Relaxed crystal structures

CrMnPt6 (P4/mmm), relaxed in r2SCAN:
{"group": "P4/mmm", "cell": {"a": 3.903, "c": 7.826}, "sites": [["Cr", "1a", 0, 0, 0], ["Mn", "1b", 0, 0, 0.5], ["Pt", "1c", 0.5, 0.5, 0], ["Pt", "1d", 0.5, 0.5, 0.5], ["Pt", "4i", 0, 0.5, 0.2483]]}

MnPt2 (I41/amd), relaxed in r2SCAN:
{"group": "I4_1/amd", "origin": 2, "cell": {"a": 3.897, "c": 23.581}, "sites": [["Mn", "8e", 0, 0.25, 0.2933], ["Pt", "8e", 0, 0.25, 0.1235], ["Pt", "8e", 0, 0.25, 0.7901]]}

Mn2Pt5Ge (Pbam), relaxed in r2SCAN:
{"group": "Pbam", "cell": {"a": 5.523, "b": 10.799, "c": 4.011}, "sites": [["Mn", "4g", 0.1896, 0.1399, 0], ["Pt", "2b", 0, 0, 0.5], ["Pt", "4g", 0.2004, 0.3924, 0], ["Pt", "4h", 0.0533, 0.7417, 0.5], ["Ge", "2d", 0, 0.5, 0.5]]}

Mn4Pt10ZnGe (P2/m), relaxed in r2SCAN:
{"group": "P2/m", "cell": {"a": 5.49, "b": 3.994, "c": 10.836, "beta": 90.96}, "sites": [["Ge", "1e", 0.5, 0.5, 0], ["Zn", "1f", 0, 0.5, 0.5], ["Pt", "1b", 0, 0.5, 0], ["Pt", "1h", 0.5, 0.5, 0.5], ["Mn", "2m", 0.1969, 0, 0.1389], ["Mn", "2m", 0.711, 0, 0.3667], ["Pt", "2m", 0.2162, 0, 0.3859], ["Pt", "2m", 0.7052, 0, 0.1087], ["Pt", "2n", 0.0448, 0.5, 0.7435], ["Pt", "2n", 0.5438, 0.5, 0.758]]}

ScMnPt2 (P4/mmm), relaxed in r2SCAN:
{"group": "P4/mmm", "cell": {"a": 4.167, "c": 3.67}, "sites": [["Sc", "1a", 0, 0, 0], ["Mn", "1c", 0.5, 0.5, 0], ["Pt", "2e", 0, 0.5, 0.5]]}

Pt2MnAl (I4/mmm), relaxed in r2SCAN:
{"group": "I4/mmm", "cell": {"a": 4.541, "c": 5.687}, "sites": [["Pt", "4d", 0, 0.5, 0.25], ["Mn", "2a", 0, 0, 0], ["Al", "2b", 0, 0, 0.5]]}
